Relaxed crystal structures

Cs3KSn (I-43m), relaxed in r2SCAN:
{"group": "I-43m", "cell": {"a": 14.985}, "sites": [["Sn", "8c", 0.0704, 0.0704, 0.0704], ["K", "8c", 0.852, 0.852, 0.852], ["Cs", "24g", 0.1115, 0.1115, 0.3459]]}

K3NaSn (I-43m), relaxed in r2SCAN:
{"group": "I-43m", "cell": {"a": 13.124}, "sites": [["Sn", "8c", 0.0801, 0.0801, 0.0801], ["Na", "8c", 0.8481, 0.8481, 0.8481], ["K", "24g", 0.1169, 0.1169, 0.3571]]}

SnMoO4 (P21/c), relaxed in r2SCAN:
{"group": "P2_1/c", "cell": {"a": 11.998, "b": 4.824, "c": 5.685, "beta": 122.61}, "sites": [["Mo", "4e", 0.1083, 0.9911, 0.0236], ["Sn", "4e", 0.6308, -0.0025, 0.9909], ["O", "4e", 0.0519, 0.2236, 0.2339], ["O", "4e", 0.1868, 0.7043, 0.3228], ["O", "4e", 0.553, 0.1885, 0.1971], ["O", "4e", 0.7102, 0.6842, 0.284]]}

SnWO4 (P21/c), relaxed in r2SCAN:
{"group": "P2_1/c", "cell": {"a": 11.99, "b": 4.844, "c": 5.708, "beta": 122.6}, "sites": [["W", "4e", 0.1082, 0.9915, 0.0231], ["Sn", "4e", 0.6305, 0.9977, 0.9896], ["O", "4e", 0.0525, 0.2268, 0.2343], ["O", "4e", 0.1868, 0.7052, 0.3239], ["O", "4e", 0.553, 0.1889, 0.1961], ["O", "4e", 0.7102, 0.6845, 0.2826]]}

Na4Sn2P2Cl3 (R-3m), relaxed in r2SCAN:
{"group": "R-3m", "cell": {"a": 3.923, "c": 56.743}, "sites": [["Cl", "3a", 0, 0, 0], ["Na", "6c", 0, 0, 0.3621], ["Cl", "6c", 0, 0, 0.7242], ["Na", "6c", 0, 0, 0.0863], ["P", "6c", 0, 0, 0.4553], ["Sn", "6c", 0, 0, 0.811]]}

Ba9Sn5Br16 (R-3m), relaxed in r2SCAN:
{"group": "R-3m", "cell": {"a": 5.424, "c": 130.895}, "sites": [["Sn", "3a", 0, 0, 0], ["Sn", "6c", 0, 0, 0.3428], ["Sn", "6c", 0, 0, 0.6794], ["Ba", "6c", 0, 0, 0.0287], ["Ba", "6c", 0, 0, 0.3969], ["Ba", "6c", 0, 0, 0.7646], ["Ba", "6c", 0, 0, 0.1323], ["Ba", "3b", 0, 0, 0.5], ["Br", "6c", 0, 0, 0.3714], ["Br", "6c", 0, 0, 0.0547], ["Br", "6c", 0, 0, 0.7389], ["Br", "6c", 0, 0, 0.4226], ["Br", "6c", 0, 0, 0.1066], ["Br", "6c", 0, 0, 0.7903], ["Br", "6c", 0, 0, 0.4743], ["Br", "6c", 0, 0, 0.158]]}

Cs12BaSn5I12 (P3m1), relaxed in r2SCAN:
{"group": "P3m1", "cell": {"a": 5.422, "c": 62.517}, "sites": [["Sn", "1a", 0, 0, 0], ["Sn", "1b", "1/3", "2/3", 0.0221], ["Sn", "1b", "1/3", "2/3", 0.9756], ["Sn", "1c", "2/3", "1/3", 0.0268], ["Sn", "1c", "2/3", "1/3", 0.9801], ["Ba", "1a", 0, 0, 0.0562], ["I", "1b", "1/3", "2/3", 0.0916], ["Cs", "1c", "2/3", "1/3", 0.1285], ["I", "1a", 0, 0, 0.1647], ["Cs", "1b", "1/3", "2/3", 0.2018], ["I", "1c", "2/3", "1/3", 0.238], ["Cs", "1a", 0, 0, 0.2751], ["I", "1b", "1/3", "2/3", 0.3113], ["Cs", "1c", "2/3", "1/3", 0.3485], ["I", "1a", 0, 0, 0.3847], ["Cs", "1b", "1/3", "2/3", 0.4218], ["I", "1c", "2/3", "1/3", 0.458], ["Cs", "1a", 0, 0, 0.4951], ["I", "1b", "1/3", "2/3", 0.5313], ["Cs", "1c", "2/3", "1/3", 0.5685], ["I", "1a", 0, 0, 0.6047], ["Cs", "1b", "1/3", "2/3", 0.6418], ["I", "1c", "2/3", "1/3", 0.678], ["Cs", "1a", 0, 0, 0.7152], ["I", "1b", "1/3", "2/3", 0.7513], ["Cs", "1c", "2/3", "1/3", 0.7885], ["I", "1a", 0, 0, 0.8247], ["Cs", "1b", "1/3", "2/3", 0.8619], ["I", "1c", "2/3", "1/3", 0.8981], ["Cs", "1a", 0, 0, 0.935]]}

Rb12BaSn5I12 (P3m1), relaxed in r2SCAN:
{"group": "P3m1", "cell": {"a": 5.301, "c": 58.101}, "sites": [["Sn", "1a", 0, 0, 0], ["Sn", "1b", "1/3", "2/3", 0.024], ["Sn", "1b", "1/3", "2/3", 0.9732], ["Sn", "1c", "2/3", "1/3", 0.0282], ["Sn", "1c", "2/3", "1/3", 0.977], ["Ba", "1a", 0, 0, 0.0607], ["I", "1b", "1/3", "2/3", 0.0997], ["Rb", "1c", "2/3", "1/3", 0.1361], ["I", "1a", 0, 0, 0.1717], ["Rb", "1b", "1/3", "2/3", 0.2084], ["I", "1c", "2/3", "1/3", 0.2441], ["Rb", "1a", 0, 0, 0.2808], ["I", "1b", "1/3", "2/3", 0.3165], ["Rb", "1c", "2/3", "1/3", 0.3531], ["I", "1a", 0, 0, 0.3888], ["Rb", "1b", "1/3", "2/3", 0.4255], ["I", "1c", "2/3", "1/3", 0.4612], ["Rb", "1a", 0, 0, 0.4979], ["I", "1b", "1/3", "2/3", 0.5336], ["Rb", "1c", "2/3", "1/3", 0.5703], ["I", "1a", 0, 0, 0.606], ["Rb", "1b", "1/3", "2/3", 0.6426], ["I", "1c", "2/3", "1/3", 0.6784], ["Rb", "1a", 0, 0, 0.715], ["I", "1b", "1/3", "2/3", 0.7508], ["Rb", "1c", "2/3", "1/3", 0.7874], ["I", "1a", 0, 0, 0.8232], ["Rb", "1b", "1/3", "2/3", 0.8598], ["I", "1c", "2/3", "1/3", 0.8956], ["Rb", "1a", 0, 0, 0.9324]]}

Li3SnTe (P4/nmm), relaxed in PBEsol:
{"group": "P4/nmm", "origin": 2, "cell": {"a": 4.352, "c": 11.341}, "sites": [["Li", "2a", 0.75, 0.25, 0], ["Li", "4f", 0.75, 0.25, 0.2983], ["Te", "2c", 0.25, 0.25, 0.1475], ["Sn", "2c", 0.25, 0.25, 0.5154]]}

Ba13Sn5Te12 (P-3m1), relaxed in PBEsol:
{"group": "P-3m1", "cell": {"a": 5.057, "c": 53.732}, "sites": [["Sn", "1a", 0, 0, 0], ["Sn", "2d", "1/3", "2/3", 0.026], ["Sn", "2d", "1/3", "2/3", 0.9705], ["Ba", "2c", 0, 0, 0.0677], ["Te", "2d", "1/3", "2/3", 0.1037], ["Ba", "2d", "1/3", "2/3", 0.8605], ["Te", "2c", 0, 0, 0.1755], ["Ba", "2d", "1/3", "2/3", 0.2115], ["Te", "2d", "1/3", "2/3", 0.7524], ["Ba", "2c", 0, 0, 0.2836], ["Te", "2d", "1/3", "2/3", 0.3197], ["Ba", "2d", "1/3", "2/3", 0.6442], ["Te", "2c", 0, 0, 0.3918], ["Ba", "2d", "1/3", "2/3", 0.4279], ["Te", "2d", "1/3", "2/3", 0.5361], ["Ba", "1b", 0, 0, 0.5]]}

Ba9Sn5Br16 (Pmn21), relaxed in r2SCAN:
{"group": "Pmn2_1", "cell": {"a": 5.039, "b": 40.789, "c": 9.944}, "sites": [["Ba", "2a", 0, 0.59, 0.1163], ["Ba", "2a", 0, 0.7961, 0.1157], ["Ba", "2a", 0, 0.9994, 0.115], ["Ba", "2a", 0, 0.2031, 0.1152], ["Ba", "2a", 0, 0.405, 0.1162], ["Ba", "2a", 0, 0.6941, 0.3825], ["Ba", "2a", 0, 0.8977, 0.3841], ["Ba", "2a", 0, 0.1012, 0.3838], ["Ba", "2a", 0, 0.3041, 0.3857], ["Br", "2a", 0, 0.7746, 0.4291], ["Br", "2a", 0, 0.9782, 0.4288], ["Br", "2a", 0, 0.1817, 0.4291], ["Br", "2a", 0, 0.3833, 0.431], ["Br", "2a", 0, 0.6729, 0.0712], ["Br", "2a", 0, 0.8766, 0.0703], ["Br", "2a", 0, 0.08, 0.0701], ["Br", "2a", 0, 0.2838, 0.0689], ["Br", "2a", 0, 0.7512, 0.8303], ["Br", "2a", 0, 0.9544, 0.8307], ["Br", "2a", 0, 0.1579, 0.8309], ["Br", "2a", 0, 0.364, 0.8291], ["Br", "2a", 0, 0.6493, 0.663], ["Br", "2a", 0, 0.8526, 0.6682], ["Br", "2a", 0, 0.0561, 0.6682], ["Br", "2a", 0, 0.2594, 0.6695], ["Sn", "2a", 0, 0.4964, 0.1212], ["Sn", "2a", 0, 0.4722, 0.4534], ["Sn", "2a", 0, 0.5436, 0.45], ["Sn", "2a", 0, 0.4677, 0.7756], ["Sn", "2a", 0, 0.5394, 0.7802]]}

Ba9Sn5Br16 (P3m1), relaxed in r2SCAN:
{"group": "P3m1", "cell": {"a": 5.415, "c": 87.094}, "sites": [["Ba", "1a", 0, 0, 0], ["Ba", "1a", 0, 0, 0.085], ["Ba", "1c", "2/3", "1/3", 0.1378], ["Ba", "1b", "1/3", "2/3", 0.1895], ["Ba", "1a", 0, 0, 0.2413], ["Ba", "1c", "2/3", "1/3", 0.293], ["Ba", "1b", "1/3", "2/3", 0.3447], ["Ba", "1a", 0, 0, 0.3965], ["Ba", "1c", "2/3", "1/3", 0.448], ["Ba", "1b", "1/3", "2/3", 0.5001], ["Ba", "1c", "2/3", "1/3", 0.5517], ["Ba", "1a", 0, 0, 0.6035], ["Ba", "1b", "1/3", "2/3", 0.6552], ["Ba", "1c", "2/3", "1/3", 0.7069], ["Ba", "1a", 0, 0, 0.7587], ["Ba", "1b", "1/3", "2/3", 0.8104], ["Ba", "1c", "2/3", "1/3", 0.8621], ["Ba", "1a", 0, 0, 0.915], ["Sn", "1a", 0, 0, 0.0423], ["Sn", "1c", "2/3", "1/3", 0.0237], ["Sn", "1c", "2/3", "1/3", 0.057], ["Sn", "1b", "1/3", "2/3", 0.0265], ["Sn", "1b", "1/3", "2/3", 0.0603], ["Sn", "1a", 0, 0, 0.9577], ["Sn", "1c", "2/3", "1/3", 0.9763], ["Sn", "1c", "2/3", "1/3", 0.943], ["Sn", "1b", "1/3", "2/3", 0.9734], ["Sn", "1b", "1/3", "2/3", 0.9397], ["Br", "1c", "2/3", "1/3", 0.0994], ["Br", "1a", 0, 0, 0.1243], ["Br", "1b", "1/3", "2/3", 0.151], ["Br", "1c", "2/3", "1/3", 0.1765], ["Br", "1a", 0, 0, 0.2027], ["Br", "1b", "1/3", "2/3", 0.2282], ["Br", "1c", "2/3", "1/3", 0.2544], ["Br", "1a", 0, 0, 0.2799], ["Br", "1b", "1/3", "2/3", 0.3062], ["Br", "1c", "2/3", "1/3", 0.3317], ["Br", "1a", 0, 0, 0.3579], ["Br", "1b", "1/3", "2/3", 0.3834], ["Br", "1c", "2/3", "1/3", 0.4098], ["Br", "1a", 0, 0, 0.4349], ["Br", "1b", "1/3", "2/3", 0.4609], ["Br", "1a", 0, 0, 0.4864], ["Br", "1c", "2/3", "1/3", 0.5132], ["Br", "1b", "1/3", "2/3", 0.5387], ["Br", "1a", 0, 0, 0.5649], ["Br", "1c", "2/3", "1/3", 0.5904], ["Br", "1b", "1/3", "2/3", 0.6166], ["Br", "1a", 0, 0, 0.6421], ["Br", "1c", "2/3", "1/3", 0.6684], ["Br", "1b", "1/3", "2/3", 0.6939], ["Br", "1a", 0, 0, 0.7201], ["Br", "1c", "2/3", "1/3", 0.7456], ["Br", "1b", "1/3", "2/3", 0.7719], ["Br", "1a", 0, 0, 0.7973], ["Br", "1c", "2/3", "1/3", 0.8236], ["Br", "1b", "1/3", "2/3", 0.8491], ["Br", "1a", 0, 0, 0.8758], ["Br", "1c", "2/3", "1/3", 0.9006]]}

Rb12BaSn5I12 (P3m1), relaxed in r2SCAN:
{"group": "P3m1", "cell": {"a": 5.312, "c": 115.631}, "sites": [["Ba", "1a", 0, 0, 0.0007], ["Ba", "1a", 0, 0, 0.0622], ["Sn", "1a", 0, 0, 0.0321], ["Sn", "1b", "1/3", "2/3", 0.0188], ["Sn", "1b", "1/3", "2/3", 0.0442], ["Sn", "1c", "2/3", "1/3", 0.0198], ["Sn", "1c", "2/3", "1/3", 0.0456], ["Sn", "1a", 0, 0, 0.9686], ["Sn", "1b", "1/3", "2/3", 0.9551], ["Sn", "1b", "1/3", "2/3", 0.9807], ["Sn", "1c", "2/3", "1/3", 0.9573], ["Sn", "1c", "2/3", "1/3", 0.9828], ["Rb", "1c", "2/3", "1/3", 0.1002], ["Rb", "1b", "1/3", "2/3", 0.1364], ["Rb", "1a", 0, 0, 0.1726], ["Rb", "1c", "2/3", "1/3", 0.2089], ["Rb", "1b", "1/3", "2/3", 0.2451], ["Rb", "1a", 0, 0, 0.2814], ["Rb", "1c", "2/3", "1/3", 0.3177], ["Rb", "1b", "1/3", "2/3", 0.3539], ["Rb", "1a", 0, 0, 0.3902], ["Rb", "1c", "2/3", "1/3", 0.4264], ["Rb", "1b", "1/3", "2/3", 0.4627], ["Rb", "1a", 0, 0, 0.499], ["Rb", "1c", "2/3", "1/3", 0.5353], ["Rb", "1b", "1/3", "2/3", 0.5716], ["Rb", "1a", 0, 0, 0.6078], ["Rb", "1c", "2/3", "1/3", 0.6441], ["Rb", "1b", "1/3", "2/3", 0.6804], ["Rb", "1a", 0, 0, 0.7167], ["Rb", "1c", "2/3", "1/3", 0.7529], ["Rb", "1b", "1/3", "2/3", 0.7892], ["Rb", "1a", 0, 0, 0.8255], ["Rb", "1c", "2/3", "1/3", 0.8618], ["Rb", "1b", "1/3", "2/3", 0.898], ["Rb", "1a", 0, 0, 0.9343], ["I", "1b", "1/3", "2/3", 0.082], ["I", "1a", 0, 0, 0.1182], ["I", "1c", "2/3", "1/3", 0.1544], ["I", "1b", "1/3", "2/3", 0.1907], ["I", "1a", 0, 0, 0.2269], ["I", "1c", "2/3", "1/3", 0.2631], ["I", "1b", "1/3", "2/3", 0.2994], ["I", "1a", 0, 0, 0.3357], ["I", "1c", "2/3", "1/3", 0.3719], ["I", "1b", "1/3", "2/3", 0.4082], ["I", "1a", 0, 0, 0.4445], ["I", "1c", "2/3", "1/3", 0.4807], ["I", "1b", "1/3", "2/3", 0.517], ["I", "1a", 0, 0, 0.5533], ["I", "1c", "2/3", "1/3", 0.5896], ["I", "1b", "1/3", "2/3", 0.6258], ["I", "1a", 0, 0, 0.6621], ["I", "1c", "2/3", "1/3", 0.6984], ["I", "1b", "1/3", "2/3", 0.7347], ["I", "1a", 0, 0, 0.7709], ["I", "1c", "2/3", "1/3", 0.8072], ["I", "1b", "1/3", "2/3", 0.8435], ["I", "1a", 0, 0, 0.8797], ["I", "1c", "2/3", "1/3", 0.916]]}
